Relaxed structures: PbZn2PAs

In PbZn2PAs, every As atom was replaced by Sb or Bi. Each began in the structure of PbZn2PAs, and the atoms and the lattice relaxed within its symmetry.

PbZn2PAs (P4mm), unstable to distortion according to a learned potential, relaxed in SCAN (VASP):
{"group": "P4mm", "cell": {"a": 4.089, "c": 6.93}, "sites": [["As", "1b", 0.5, 0.5, 0.3801], ["P", "1a", 0, 0, 0.8051], ["Pb", "1b", 0.5, 0.5, 0.9613], ["Zn", "2c", 0, 0.5, 0.5768]]}

PbZn2PAs (P4mm), unstable to distortion according to a learned potential, relaxed in PBEsol (SIESTA):
{"group": "P4mm", "cell": {"a": 4.088, "c": 6.919}, "sites": [["As", "1b", 0.5, 0.5, 0.3767], ["P", "1a", 0, 0, 0.8102], ["Pb", "1b", 0.5, 0.5, 0.9566], ["Zn", "2c", 0, 0.5, 0.5783]]}

PbZn2PSb (P4mm), unstable to distortion according to a learned potential, relaxed in SCAN (VASP):
{"group": "P4mm", "cell": {"a": 3.96, "c": 7.846}, "sites": [["P", "1a", 0, 0, 0.7905], ["Pb", "1b", 0.5, 0.5, 0.9587], ["Sb", "1b", 0.5, 0.5, 0.3632], ["Zn", "2c", 0, 0.5, 0.5939]]}

PbZn2PSb (P4mm), unstable to distortion according to a learned potential, relaxed in PBEsol (SIESTA):
{"group": "P4mm", "cell": {"a": 3.956, "c": 7.822}, "sites": [["P", "1a", 0, 0, 0.7958], ["Pb", "1b", 0.5, 0.5, 0.9536], ["Sb", "1b", 0.5, 0.5, 0.3585], ["Zn", "2c", 0, 0.5, 0.5961]]}

PbZn2PBi (P4mm), unstable to distortion according to a learned potential, relaxed in SCAN (VASP):
{"group": "P4mm", "cell": {"a": 3.962, "c": 8.041}, "sites": [["Bi", "1b", 0.5, 0.5, 0.3562], ["P", "1a", 0, 0, 0.7898], ["Pb", "1b", 0.5, 0.5, 0.9537], ["Zn", "2c", 0, 0.5, 0.6002]]}

PbZn2PBi (P4mm), unstable to distortion according to a learned potential, relaxed in PBEsol (SIESTA):
{"group": "P4mm", "cell": {"a": 3.936, "c": 8.063}, "sites": [["Bi", "1b", 0.5, 0.5, 0.3515], ["P", "1a", 0, 0, 0.7953], ["Pb", "1b", 0.5, 0.5, 0.9499], ["Zn", "2c", 0, 0.5, 0.6017]]}

PbZn2PSb (P4mm), held on the lattice of PbZn2PAs, relaxed in PBE (VASP):
{"group": "P4mm", "cell": {"a": 4.149, "c": 7.013}, "sites": [["P", "1a", 0, 0, 0.8167], ["Pb", "1b", 0.5, 0.5, 0.9377], ["Sb", "1b", 0.5, 0.5, 0.362], ["Zn", "2c", 0, 0.5, 0.5919]]}

PbZn2PSb (P4mm), held on the lattice of PbZn2PAs, relaxed in SCAN (VASP):
{"group": "P4mm", "cell": {"a": 4.091, "c": 6.929}, "sites": [["P", "1a", 0, 0, 0.8139], ["Pb", "1b", 0.5, 0.5, 0.9417], ["Sb", "1b", 0.5, 0.5, 0.3634], ["Zn", "2c", 0, 0.5, 0.5906]]}

PbZn2PSb (P4mm), held on the lattice of PbZn2PAs, relaxed in PBEsol (SIESTA):
{"group": "P4mm", "cell": {"a": 4.074, "c": 6.956}, "sites": [["P", "1a", 0, 0, 0.8183], ["Pb", "1b", 0.5, 0.5, 0.9352], ["Sb", "1b", 0.5, 0.5, 0.3573], ["Zn", "2c", 0, 0.5, 0.5947]]}
